Relaxed surfaces of YCuO2 (P21/m)

Miller indices refer to the conventional cell with roughly a = 19.3 Å, b = 3.5 Å, c = 11.4 Å, beta = 75.9°. A slab's termination, or an adsorbate's site, needn't be the most stable one. Unless it was free, the lattice is the bulk crystal's, which may come from another functional.

A (100) slab (12 Cu, 24 O and 12 Y atoms), relaxed in r2SCAN+U:
48
Lattice="3.5139 0 0 0 11.4289 0 0 0 32.9919" pbc="T T F"
O 0.878 0.041 7.967
Cu 0.878 1.859 7.966
O 0.878 3.677 7.968
Y 2.635 4.517 8.899
Y 2.635 10.631 8.898
O 0.878 5.754 9.857
Cu 0.878 7.574 9.924
O 0.878 9.394 9.857
O 2.635 0.031 10.935
Cu 2.635 1.86 10.946
O 2.635 3.688 10.936
Y 0.878 4.783 11.913
Y 0.878 10.365 11.913
O 2.635 5.757 12.957
Cu 2.635 7.574 12.962
O 2.635 9.392 12.957
O 0.878 0.035 13.927
Cu 0.878 1.86 13.905
O 0.878 3.685 13.928
Y 2.635 4.686 14.97
Y 2.635 10.463 14.97
O 0.878 5.747 15.974
Cu 0.878 7.575 15.959
O 0.878 9.403 15.975
O 2.635 0.033 17.017
Cu 2.635 1.861 17.033
O 2.635 3.689 17.018
Y 0.878 4.749 18.022
Y 0.878 10.402 18.022
O 2.635 5.75 19.064
Cu 2.635 7.575 19.087
O 2.635 9.4 19.065
O 0.878 0.043 20.035
Cu 0.878 1.861 20.029
O 0.878 3.679 20.035
Y 2.635 4.652 21.079
Y 2.635 10.499 21.079
Cu 0.878 7.576 22.046
O 0.878 5.747 22.056
O 0.878 9.404 22.057
O 2.635 0.042 23.135
Cu 2.635 1.862 23.068
O 2.635 3.682 23.135
Y 0.878 4.919 24.093
Y 0.878 10.234 24.094
O 2.635 5.759 25.024
Cu 2.635 7.577 25.026
O 2.635 9.395 25.025

A (310) slab (48 Cu, 96 O and 48 Y atoms), relaxed in r2SCAN+U:
192
Lattice="11.4289 0 0 4.7177 21.5006 0 0 0 27.3034" pbc="T T F"
Cu 2.619 2.722 7.91
O 0.806 2.79 7.886
O 4.438 2.728 8.017
Cu 7.477 20.72 8.041
O 9.298 20.663 8.022
Cu 2.491 6.498 8.148
O 12.068 6.668 8.122
O 9.37 17.041 8.116
Cu 7.551 17.091 8.126
O 5.736 17.161 8.14
O 5.663 20.753 8.066
O 9.452 13.475 8.217
O 5.829 13.633 8.215
Cu 7.639 13.578 8.205
O 4.386 6.401 8.265
O 9.545 9.759 8.419
Cu 7.713 9.84 8.477
O 5.893 9.945 8.476
Y 5.423 0.954 8.849
Y 11.492 1.04 8.94
Y 5.158 4.504 8.885
Y 10.154 18.874 8.946
Y 11.644 4.586 8.998
Y 4.866 18.955 8.992
Y 10.253 15.302 9.082
Y 4.921 15.388 9.098
Y 10.237 11.712 9.195
Y 5.106 11.841 9.215
Y 10.798 8.19 9.292
Y 4.627 8.359 9.351
O 6.663 2.855 9.711
O 11.388 20.724 9.809
Cu 8.49 2.857 9.889
Cu 13.208 20.723 9.92
O 15.017 20.73 9.899
O 10.302 2.915 9.979
O 11.435 17.164 9.967
Cu 13.258 17.176 10.044
O 15.078 17.174 9.992
O 3.732 13.611 10.075
O 11.504 13.551 10.085
Cu 13.333 13.555 10.139
O 3.752 10.296 10.183
O 11.569 10.051 10.253
Cu 13.374 10.23 10.302
O 11.048 6.254 10.52
O 1.369 4.011 10.68
Cu 1.5 6.683 10.755
O 3.168 7.429 10.759
O 0.974 0.968 10.903
O 4.672 1.055 10.92
Cu 2.816 1.052 10.955
Cu 3.103 4.275 11.012
O 9.366 18.946 10.99
O 5.696 18.982 11.014
Cu 7.529 18.973 11.019
O 4.92 4.704 11.075
O 5.747 15.444 11.134
Cu 7.583 15.4 11.127
O 9.422 15.367 11.111
Cu 7.593 8.417 11.23
O 9.465 11.85 11.239
O 5.753 8.292 11.267
O 9.435 8.386 11.28
O 5.822 11.923 11.291
Cu 7.641 11.881 11.303
Y 5.755 2.748 11.81
Y 10.482 20.721 11.874
Y 11.534 2.837 12.001
Y 4.617 17.232 12.049
Y 10.473 17.196 12.026
Y 4.601 20.781 11.955
Y 10.572 13.658 12.15
Y 4.636 13.684 12.152
Y 4.405 6.665 12.345
Y 4.695 10.138 12.262
Y 10.508 10.123 12.276
Y 10.313 6.684 12.47
O 6.833 1.03 12.773
Cu 8.638 1.033 12.88
O 10.43 1.096 13.034
O 11.424 19.019 13
Cu 13.244 19 13.036
O 15.056 19.009 13.044
O 3.67 15.478 13.147
O 11.452 15.496 13.158
Cu 13.277 15.5 13.181
O 3.71 11.931 13.251
O 11.496 11.922 13.276
Cu 13.318 11.91 13.267
O 11.028 4.708 13.354
O 11.417 8.337 13.394
Cu 13.262 8.406 13.416
O 3.668 8.544 13.449
O 1.476 2.337 13.637
Cu 1.45 5.102 13.567
Cu 3.267 2.616 13.737
O 3.242 5.381 13.667
O 5.119 3.009 13.949
O 5.768 20.673 13.855
Cu 7.602 20.812 13.888
O 9.448 20.881 13.91
Cu 7.546 17.308 14.036
O 9.369 17.296 14.028
Cu 7.587 13.718 14.122
O 9.412 13.722 14.145
O 5.726 17.287 14.053
O 5.766 13.74 14.156
O 5.717 6.621 14.269
O 5.808 10.209 14.259
Cu 7.621 10.218 14.268
O 9.44 10.199 14.303
Cu 7.508 6.685 14.423
O 9.314 6.687 14.53
Y 5.833 1.033 14.834
Y 0.313 1.052 14.958
Y 4.74 19.08 15.041
Y 10.356 19.095 15.027
Y 4.799 15.534 15.152
Y 10.292 15.56 15.154
Y 4.613 4.88 15.302
Y 4.834 8.436 15.348
Y 4.818 11.986 15.254
Y 10.391 12.022 15.277
Y 10.382 8.497 15.43
Y 10.392 4.969 15.494
Cu 13.224 17.337 16
O 15.043 17.294 16.012
O 11.429 20.832 16.023
O 15.111 20.925 16.037
O 11.399 17.368 16.064
Cu 13.271 20.801 16.074
O 11.227 3.013 16.229
O 3.688 13.774 16.169
Cu 13.282 13.818 16.177
O 11.442 13.851 16.193
Cu 1.615 3.442 16.292
Cu 1.902 6.666 16.348
O 3.739 10.236 16.29
Cu 13.336 10.245 16.284
O 11.499 10.272 16.314
O 3.744 6.749 16.401
O 11.474 6.662 16.384
O 1.549 0.289 16.544
Cu 3.218 1.035 16.548
O 3.349 3.707 16.624
O 5.099 1.463 16.784
Cu 7.49 18.988 17.002
O 5.684 18.922 17.12
O 9.295 19.167 17.051
O 5.703 15.607 17.228
Cu 7.531 15.663 17.164
O 9.361 15.667 17.219
O 5.845 4.802 17.325
O 5.786 12.044 17.312
Cu 7.606 12.041 17.259
O 9.429 12.054 17.337
Cu 7.656 4.86 17.414
O 5.847 8.488 17.405
Cu 7.657 8.495 17.383
O 9.477 8.494 17.494
O 9.483 4.862 17.592
Y 4.809 20.858 17.952
Y 10.067 21.028 18.011
Y 4.329 17.376 18.088
Y 10.628 17.506 18.108
Y 4.515 13.83 18.205
Y 10.611 13.916 18.222
Y 4.502 3.131 18.306
Y 4.569 10.263 18.312
Y 10.988 3.213 18.418
Y 4.654 6.678 18.363
Y 10.711 10.344 18.358
Y 10.724 6.764 18.455
O 14.972 19.273 18.827
Cu 13.151 19.378 18.826
O 11.32 19.459 18.885
O 0.331 1.316 19.039
O 3.607 15.585 19.088
Cu 13.225 15.64 19.098
O 11.413 15.743 19.087
O 4.079 1.049 19.182
Cu 2.227 1.219 19.155
O 3.772 8.465 19.237
O 3.7 12.057 19.164
Cu 13.314 12.127 19.178
O 11.495 12.177 19.187
O 11.708 4.989 19.287
Cu 1.959 8.498 19.262
O 11.567 8.554 19.281
O 3.912 4.928 19.417
Cu 2.099 4.995 19.394

A (113) slab (48 Cu, 96 O and 48 Y atoms), relaxed in r2SCAN+U:
192
Lattice="15.5483 0 0 5.8503 18.7489 0 0 0 25.9401" pbc="T T F"
O 9.665 2.484 7.861
O 2.442 5.279 7.904
O 9.833 8.698 8.027
O 7.256 10.073 7.967
O 8.37 17.742 8.085
Cu 4.022 6.306 8.231
O 15.494 15.177 8.194
Y 7.932 7.913 8.349
Cu 4.081 0.053 8.405
Y 8.046 1.548 8.547
Y 16.02 5.424 8.686
O 5.703 6.871 8.805
Y 6.336 17.917 8.777
O 13.889 6.127 8.906
Cu 8.868 10.573 8.855
Y 6.015 11.465 8.92
O 5.778 0.656 8.976
Cu 10.966 2.748 9.042
O 8.448 5.825 8.951
Y 13.954 14.145 8.956
Cu 3.336 4.228 9.115
Cu 11.202 8.795 9.12
Cu 9.848 12.87 9.115
O 19.787 18.601 9.083
O 11.746 13.495 9.248
O 0.8 1.196 9.27
O 16.306 7.448 9.347
O 4.016 12.455 9.263
O 6.604 13.527 9.316
Cu 16.844 15.394 9.335
Cu 9.242 16.739 9.342
O 14.335 18.419 9.395
O 14.303 12.084 9.562
Y 6.664 4.978 9.665
Y 14.295 8.006 9.681
Y 14.358 1.839 9.813
Y 4.714 14.383 9.982
Y 12.486 17.526 9.971
Y 12.267 11.45 10.067
O 7.38 2.847 10.209
O 12.415 2.941 10.175
O 15.188 3.996 10.161
Cu 9.801 5.872 10.171
O 10.085 11.127 10.174
O 4.678 3.791 10.263
O 12.568 9.235 10.331
O 5.579 16.508 10.338
Cu 2.21 1.14 10.397
Cu 17.732 7.252 10.434
O 7.61 8.332 10.434
O 18.339 15.531 10.427
O 5.106 10.218 10.538
Cu 7.982 13.725 10.464
Cu 15.73 18.4 10.539
O 13.292 15.487 10.604
O 10.575 16.411 10.552
Y 13.14 4.971 10.714
Cu 15.641 12.285 10.748
Y 5.528 7.98 10.834
Y 5.45 1.861 10.932
Y 19.093 17.589 10.931
Y 18.958 11.527 11.127
Y 11.342 14.49 11.296
Cu 16.54 3.911 11.408
O 11.194 5.968 11.406
Cu 8.716 2.965 11.492
O 3.533 0.886 11.622
O 6.224 5.856 11.57
O 3.55 7.046 11.578
O 13.875 7.058 11.605
Cu 6.876 16.515 11.637
O 13.878 0.942 11.735
Cu 8.83 8.654 11.714
O 9.292 13.708 11.744
O 17.158 18.531 11.669
Cu 14.647 15.624 11.842
O 12.049 18.59 11.798
Cu 6.325 10.711 11.871
O 17.047 12.517 11.868
O 19.728 13.454 11.907
Y 11.802 7.955 12.031
O 11.943 12.342 12.024
Y 11.839 1.931 12.181
Y 4.255 4.97 12.178
Y 9.691 11.491 12.335
Y 17.812 14.634 12.45
Y 10.042 17.605 12.408
O 2.262 3.967 12.705
O 12.747 3.971 12.784
Cu 7.603 6.111 12.762
Cu 15.299 7.135 12.771
O 5.036 2.951 12.947
O 9.946 2.998 12.862
O 10.197 9.255 12.867
Cu 15.226 1.009 12.962
O 5.443 8.442 12.983
O 7.679 11.155 12.957
O 8.087 16.647 12.993
Cu 13.445 18.588 12.979
O 18.474 10.342 13.074
O 18.725 16.599 13.078
Cu 13.371 12.462 13.169
Cu 5.519 13.486 13.178
O 10.861 15.63 13.235
O 15.923 15.626 13.156
Y 3.08 1.993 13.532
Y 10.858 4.963 13.49
Y 3.432 8.106 13.605
Y 8.867 14.627 13.762
Y 16.832 17.666 13.76
O 16.727 7.255 13.916
Y 16.868 11.642 13.909
O 8.942 6.143 14.034
O 1.074 1.007 14.142
Cu 14.024 3.973 14.098
O 11.624 7.08 14.072
Cu 6.798 8.886 14.069
O 3.83 5.889 14.197
Cu 4.292 10.943 14.226
O 14.792 18.655 14.205
O 11.513 1.066 14.271
Cu 6.246 3.082 14.303
O 14.796 12.539 14.335
O 9.589 18.711 14.318
O 9.572 12.551 14.362
O 6.898 13.742 14.37
Cu 19.955 16.633 14.448
O 17.476 13.629 14.534
Cu 12.131 15.687 14.532
Y 1.78 5.107 14.645
Y 9.713 8.07 14.813
Y 9.577 2.009 15.009
Y 7.672 17.736 15.008
Y 7.594 11.617 15.106
Cu 13.029 7.312 15.192
Y 15.531 14.626 15.226
O 15.379 4.11 15.336
Cu 12.941 1.197 15.401
O 2.547 3.186 15.388
O 8.017 9.379 15.402
O 10.331 4.066 15.514
Cu 5.14 5.872 15.476
O 5.512 11.265 15.506
Cu 10.939 12.346 15.506
Cu 10.912 18.457 15.543
O 7.543 3.089 15.602
O 16.102 10.362 15.609
O 8.444 15.806 15.677
O 5.742 16.75 15.732
O 3.037 8.47 15.766
Cu 18.869 13.725 15.769
O 13.482 15.601 15.779
O 16.255 16.656 15.765
Y 16.404 8.148 15.873
Y 16.184 2.071 15.969
Y 8.408 5.214 15.958
Y 14.313 17.758 16.127
Y 14.376 11.591 16.26
Y 6.458 14.619 16.276
O 14.368 7.514 16.378
O 14.336 1.178 16.545
Cu 3.88 2.859 16.598
Cu 11.827 4.204 16.605
O 6.518 6.07 16.624
O 12.364 12.15 16.594
O 16.925 6.102 16.693
O 9.107 7.142 16.677
O 12.322 18.401 16.67
Cu 3.274 6.727 16.825
Cu 17.469 10.802 16.82
Cu 9.786 15.369 16.825
O 8.883 0.996 16.857
Cu 17.705 16.849 16.898
O 1.494 0.192 16.964
Y 14.716 5.452 16.984
Y 7.108 8.132 17.021
O 14.781 13.47 17.034
O 4.675 13.773 16.989
Cu 4.255 9.024 17.085
O 7.419 12.727 17.136
Y 6.787 1.68 17.163
Y 12.65 14.174 17.254
Y 20.624 18.049 17.393
Cu 3.191 0.795 17.535
Y 5.19 11.684 17.592
O 13.177 4.42 17.746
Cu 9.1 13.291 17.709
O 4.753 1.855 17.855
O 18.838 10.899 17.913
O 5.866 9.524 17.973
O 10.68 14.318 18.036
O 19.005 17.113 18.079

A (21-2) slab (48 Cu, 96 O and 48 Y atoms), relaxed in r2SCAN+U with the first 84 atoms held:
192
Lattice="13.4169 0 0 0.3374 20.5591 0 0 0 26.637" pbc="T T F"
Cu 4.076 14.212 11.219
O 8.31 15.291 11.326
O 11.452 9.819 11.389
Cu 3.219 17.633 11.359
Cu 1.976 0.449 11.488
Y 0.567 13.254 11.546
O 7.448 18.731 11.454
O 6.201 1.612 11.551
Cu 1.067 3.882 11.588
O 5.299 5.008 11.672
Cu 0.193 7.273 11.731
Y 7.48 13.307 11.661
O 4.441 8.442 11.806
Cu 10.525 12.546 11.796
Y 6.53 16.681 11.76
Y 13.28 16.685 11.786
Y 5.676 20.095 11.906
Y 12.361 20.087 11.893
Y 4.397 2.927 12.003
Y 11.129 2.935 12.016
Y 3.543 6.341 12.149
Y 10.21 6.337 12.123
Cu 12.965 10.476 12.113
O 5.632 14.58 12.102
Y 2.593 9.715 12.248
Cu 9.88 15.749 12.178
O 4.773 18.014 12.236
Cu 9.006 19.14 12.321
O 3.534 0.851 12.358
Cu 7.76 2.013 12.421
Y 9.506 9.768 12.362
O 2.625 4.291 12.455
Cu 6.854 5.389 12.549
O 12.038 13.203 12.52
O 1.763 7.731 12.583
Cu 5.997 8.81 12.69
O 1.105 11.312 12.786
O 11.436 16.261 12.996
O 0.695 15.004 13.107
O 13.25 18.474 13.221
O 10.559 19.565 13.176
O 11.999 1.294 13.343
O 9.313 2.401 13.294
O 8.399 5.779 13.415
O 11.09 4.688 13.461
O 7.537 9.25 13.53
O 10.213 7.992 13.641
O 7.128 12.941 13.851
Cu 2.236 15.444 13.947
O 9.611 11.05 14.117
O 6.47 16.522 14.054
Cu 1.378 18.864 14.088
Cu 0.135 1.681 14.216
O 5.607 19.962 14.182
O 4.36 2.844 14.279
Cu 12.643 5.113 14.316
Y 12.143 14.486 14.275
O 3.459 6.24 14.401
Y 5.64 14.539 14.389
Cu 11.769 8.504 14.459
O 2.601 9.674 14.535
Cu 8.684 13.777 14.524
Y 4.69 17.912 14.488
Y 11.439 17.916 14.514
Y 3.498 0.767 14.634
Y 10.182 0.76 14.621
Y 2.557 4.159 14.731
Y 9.289 4.166 14.744
Cu 11.124 11.707 14.841
O 3.791 15.811 14.831
Y 1.702 7.572 14.877
Y 8.37 7.568 14.851
Cu 8.039 16.98 14.906
Y 0.752 10.946 14.976
O 2.933 19.245 14.965
Cu 7.166 20.372 15.049
O 1.694 2.082 15.086
Cu 5.919 3.245 15.149
Y 7.666 10.999 15.091
O 0.784 5.523 15.183
O 10.197 14.435 15.248
Cu 5.014 6.621 15.278
O 13.339 8.963 15.311
Cu 4.156 10.041 15.418
O 2.626 17.953 8.299
O 1.424 0.735 8.514
O 10.969 10.615 8.595
O 0.556 4.1 8.657
O 12.924 7.463 8.735
O 10.242 14.113 8.85
O 9.265 17.453 8.937
Cu 12.584 11.462 9.046
O 3.485 14.447 8.962
Cu 4.143 18.913 8.967
O 7.996 0.297 9.065
Cu 2.915 1.737 9.118
Y 9.54 12.129 9.073
Y 2.01 15.972 9.068
O 7.062 3.718 9.155
O 4.822 10.769 9.168
Cu 6.155 12.013 9.183
Y 8.516 15.446 9.151
Cu 5.028 15.508 9.211
Cu 2.014 5.149 9.261
O 6.105 7.191 9.282
O 7.523 13.262 9.302
Y 7.6 18.839 9.282
Y 1.164 19.26 9.308
Y 6.337 1.697 9.377
Y 13.354 2.046 9.434
Cu 0.963 8.477 9.389
Y 2.869 11.985 9.394
Y 5.416 5.136 9.498
Y 12.433 5.394 9.534
O 0.739 12.256 9.506
Cu 11.916 14.598 9.47
O 6.552 16.611 9.459
Y 4.463 8.625 9.609
Y 11.323 8.678 9.644
Cu 10.904 17.963 9.609
O 5.612 19.971 9.575
Cu 9.638 0.797 9.744
O 4.362 2.838 9.687
Cu 8.708 4.18 9.847
O 3.452 6.274 9.827
Cu 7.737 7.591 10.028
O 2.426 9.572 9.985
O 13.589 15.139 10.12
O 12.564 18.469 10.241
O 11.303 1.288 10.377
O 10.37 4.655 10.487
O 9.384 8.048 10.713
O 1.601 17.423 10.669
O 0.342 0.237 10.837
O 12.858 3.589 10.951
O 11.998 6.836 11.106
O 8.997 11.71 11.155
O 2.815 12.748 11.301
O 5.417 11.505 15.336
O 12.653 12.543 15.482
O 9.651 17.418 15.531
O 8.454 0.105 15.686
O 7.553 3.457 15.8
O 12.265 16.205 15.924
O 6.631 6.831 15.968
O 11.279 19.598 16.15
O 10.009 2.406 16.26
O 9.085 5.784 16.396
O 8.06 9.114 16.517
Cu 0.496 16.663 16.609
O 5.806 14.682 16.652
O 4.78 17.98 16.81
Cu 12.942 20.073 16.79
O 3.533 0.856 16.95
Cu 11.674 2.898 16.893
Cu 10.746 6.29 17.028
Y 3.769 15.628 17.028
Y 10.327 15.576 16.993
O 2.621 4.282 17.062
O 7.494 11.997 17.131
Y 9.216 18.86 17.103
Y 2.816 19.117 17.139
Y 7.958 1.648 17.203
O 1.681 7.642 17.178
Cu 9.733 9.655 17.167
Y 5.364 12.269 17.243
Cu 7.269 15.776 17.248
Y 1.558 1.997 17.26
Y 7.068 4.993 17.329
O 0.709 10.991 17.335
Y 0.633 5.414 17.355
Cu 3.205 8.746 17.426
O 2.127 17.062 17.355
Cu 6.218 19.104 17.376
Cu 4.98 1.957 17.519
Y 13.133 8.807 17.486
Cu 2.078 12.241 17.454
O 3.411 13.484 17.469
O 1.17 20.535 17.482
O 13.315 3.397 17.572
Y 6.222 8.281 17.569
Y 12.11 12.124 17.564
Cu 9.065 12.791 17.591
Cu 4.089 5.341 17.67
O 12.385 6.8 17.7
O 4.748 9.806 17.675
O 11.407 10.14 17.787
O 8.725 16.791 17.902
O 10.68 13.638 18.042
O 7.677 20.154 17.98
O 6.471 2.959 18.123
O 5.606 6.301 18.338

A (013) slab (60 Cu, 120 O and 60 Y atoms), relaxed in r2SCAN+U:
240
Lattice="15.5483 0 0 3.4678 19.0099 0 0 0 28.1062" pbc="T T F"
O 2.985 1.675 7.968
O 7.453 11.154 7.991
O 14.893 17.851 8.24
Y 1.516 3.078 8.297
O 10.299 9.018 8.287
O 14.983 3.916 8.441
O 6.901 4.522 8.424
O 1.917 5.195 8.446
Y 13.894 15.696 8.378
Y 5.849 12.475 8.48
Y 8.059 9 8.638
O 12.006 14.83 8.583
O 9.81 2.043 8.688
Cu 11.797 8.083 8.714
O 6.52 14.481 8.697
O 3.894 13.546 8.805
Cu 16.572 17.111 8.8
Cu 8.829 18.471 8.828
Y 15.503 6.012 8.893
O 14.491 13.752 8.942
Cu 4.421 1.658 9.003
O 5.858 8.165 9.05
Cu 8.795 12.02 8.95
Cu 4.058 7.611 9.078
Y 12.826 18.954 9.084
Cu 12.335 0.26 9.196
O 13.447 7.278 9.167
Cu 10.639 10.524 9.243
Y 4.71 15.601 9.175
O 10.674 18.05 9.226
O 16.207 8.136 9.327
Y 7.802 2.995 9.37
O 8.493 7.032 9.472
O 18.259 16.809 9.502
Cu 3.271 5.338 9.612
O 5.422 17.65 9.575
Y 12.565 12.901 9.724
Cu 11.022 2.984 9.761
Y 6.636 6.061 9.844
Y 14.393 9.134 9.847
O 10.43 12.302 9.88
Cu 7.869 14.731 9.888
O 13.126 16.891 10.031
Y 3.705 18.859 10.032
O 5.894 1.919 10.088
O 0.773 2.041 10.136
O 13.695 0.94 10.248
Cu 15.788 13.927 10.154
Y 11.09 16.003 10.219
Y 14.279 3.122 10.368
Cu 2.115 8.264 10.395
O 5.197 11.569 10.368
O 13.147 10.839 10.528
Cu 9.831 7.309 10.637
O 7.716 9.729 10.606
Cu 6.903 18.007 10.579
O 8.553 0.973 10.772
O 12.222 4.078 10.801
O 4.595 5.189 10.811
Y 3.499 12.938 10.849
O 14.958 5.324 10.898
Y 5.654 9.342 11.071
O 9.229 15.124 11.062
Cu 14.561 17.083 11.119
O 7.352 4.211 11.154
Y 12.935 6.277 11.191
O 4.256 14.979 11.247
Y 6.652 0.143 11.305
Cu 2.115 2.197 11.39
O 17.105 14.032 11.37
O 11.97 14.115 11.415
Cu 6.545 12.25 11.477
O 3.466 8.538 11.57
Cu 9.079 10.294 11.612
Y 17.892 16.131 11.695
Cu 9.963 1.239 11.834
Y 5.391 3.349 11.817
O 11.22 7.615 11.806
O 13.914 8.337 11.781
O 6.166 7.302 11.901
O 8.137 18.229 11.93
Y 9.91 13.155 11.983
O 18.716 18.234 12.034
Y 12.044 9.633 12.139
Cu 16.32 5.487 12.151
O 10.883 17.214 12.202
O 16.024 17.27 12.155
Cu 8.671 4.49 12.349
Y 13.32 0.395 12.489
Cu 5.608 15.237 12.482
O 3.448 2.391 12.616
O 13.974 2.558 12.622
Y 4.206 6.567 12.565
O 7.883 12.762 12.565
Cu 13.306 14.357 12.634
O 10.394 11.002 12.756
O 2.777 11.978 12.807
O 11.378 1.393 12.922
O 6.173 1.523 13.004
Y 11.965 3.562 13.048
Cu 15.25 8.578 13.025
Y 8.923 16.345 12.976
Cu 7.531 7.585 13.077
O 5.277 10.123 13.09
O 2.171 5.639 13.327
Cu 4.476 18.441 13.292
O 12.737 5.686 13.366
O 10.039 4.702 13.521
Y 3.187 9.809 13.54
Y 16.709 13.36 13.488
Cu 12.212 17.408 13.473
O 4.935 4.673 13.607
Y 4.254 0.563 13.737
O 6.955 15.577 13.681
Cu 15.32 2.708 13.849
O 14.681 14.402 13.833
O 17.413 15.398 13.818
Y 10.809 6.797 13.877
Cu 4.17 12.646 13.907
O 9.691 14.394 13.92
O 16.597 8.962 14.186
Cu 6.57 10.71 14.199
Y 15.479 16.559 14.229
Cu 7.5 1.638 14.257
O 8.875 7.958 14.289
O 11.607 8.954 14.273
Y 3.018 3.783 14.369
O 3.785 7.779 14.425
O 5.804 18.683 14.5
Cu 14.077 5.948 14.633
Y 9.579 9.996 14.618
Y 7.553 13.547 14.566
O 16.249 18.654 14.585
O 13.551 17.67 14.74
Cu 6.264 4.915 14.815
O 8.569 17.717 14.779
O 5.463 13.233 15.017
Cu 3.209 15.771 15.029
Y 10.855 0.784 15.058
O 1.099 2.823 15.102
Y 1.817 7.011 15.13
Cu 11.038 14.778 15.081
O 11.442 2.953 15.184
O 7.963 11.378 15.299
O 15.894 12.354 15.35
O 8.846 1.788 15.484
O 3.824 1.955 15.49
Cu 12.982 8.999 15.472
O 2.857 10.594 15.542
Y 6.534 16.789 15.541
Y 9.5 3.952 15.618
Cu 5.132 8.119 15.624
Cu 17.617 18.866 15.757
O 15.406 6.142 15.904
O 10.264 6.086 15.951
Y 14.245 13.723 15.967
Cu 9.968 17.869 15.955
O 7.572 5.122 16.072
Y 16.379 10.201 16.123
O 2.602 5.127 16.176
O 4.574 16.054 16.205
Y 1.881 0.997 16.289
Cu 12.857 3.107 16.272
O 12.374 15.019 16.325
O 15.068 15.741 16.3
Y 8.396 7.225 16.411
Cu 17.21 13.062 16.494
O 7.274 14.818 16.536
Cu 4.195 11.106 16.629
Cu 5.157 2.149 16.716
O 14.318 9.241 16.692
O 9.183 9.324 16.737
Y 16.168 4.203 16.802
O 6.483 8.377 16.859
Y 13.353 17.079 16.916
O 15.469 0.135 16.953
Cu 11.727 6.273 16.988
O 1.511 8.232 17.044
Y 5.086 14.014 17.035
O 11.331 18.032 17.208
O 10.599 0.268 17.305
O 14.268 3.373 17.334
Y 7.241 10.418 17.257
O 6.145 18.167 17.295
Cu 3.836 5.349 17.527
O 3.023 13.627 17.5
Cu 16.457 16.047 17.469
O 13.141 12.517 17.578
Y 8.541 1.224 17.738
O 5.543 11.787 17.738
Cu 8.625 15.092 17.711
O 9.125 3.406 17.859
Y 15.198 7.353 17.887
O 6.499 2.306 17.97
O 1.378 2.427 18.018
Cu 10.5 9.429 17.952
Y 7.034 4.497 18.074
O 13.162 6.465 18.075
Cu 2.871 8.625 18.218
O 15.858 11.054 18.227
Cu 11.798 1.362 18.345
Y 11.895 14.222 18.259
Y 4.104 17.295 18.262
Y 13.723 10.455 18.382
O 5.317 5.706 18.531
Cu 7.469 18.018 18.495
O 8.03 6.547 18.604
O 17.795 16.324 18.635
Y 15.019 1.351 18.737
O 10.081 15.22 18.779
Cu 10.486 4.086 18.91
O 15.615 5.306 18.881
Y 6.029 7.755 18.931
Cu 15.649 12.832 18.864
O 12.841 16.078 18.939
Y 13.462 4.402 19.022
Cu 6.682 15.745 19.029
Cu 2.851 2.688 19.104
O 4.882 15.191 19.057
O 11.797 9.604 19.165
Cu 17.493 11.336 19.156
Y 10.785 17.344 19.213
Cu 1.91 4.885 19.278
Cu 9.716 6.245 19.306
O 6.845 9.81 19.301
O 13.01 2.303 19.418
O 4.22 8.875 19.409
Cu 14.492 15.273 19.392
O 14.282 8.526 19.523
Y 2.681 14.356 19.469
Y 4.89 10.881 19.627
O 7.837 0.43 19.665
Y 12.394 7.66 19.728
O 8.823 18.161 19.66
O 3.839 18.834 19.682
Y 5.756 1.268 19.809
O 15.989 14.338 19.819
O 11.395 5.505 19.867
O 4.287 2.671 20.138
O 3.287 12.202 20.115
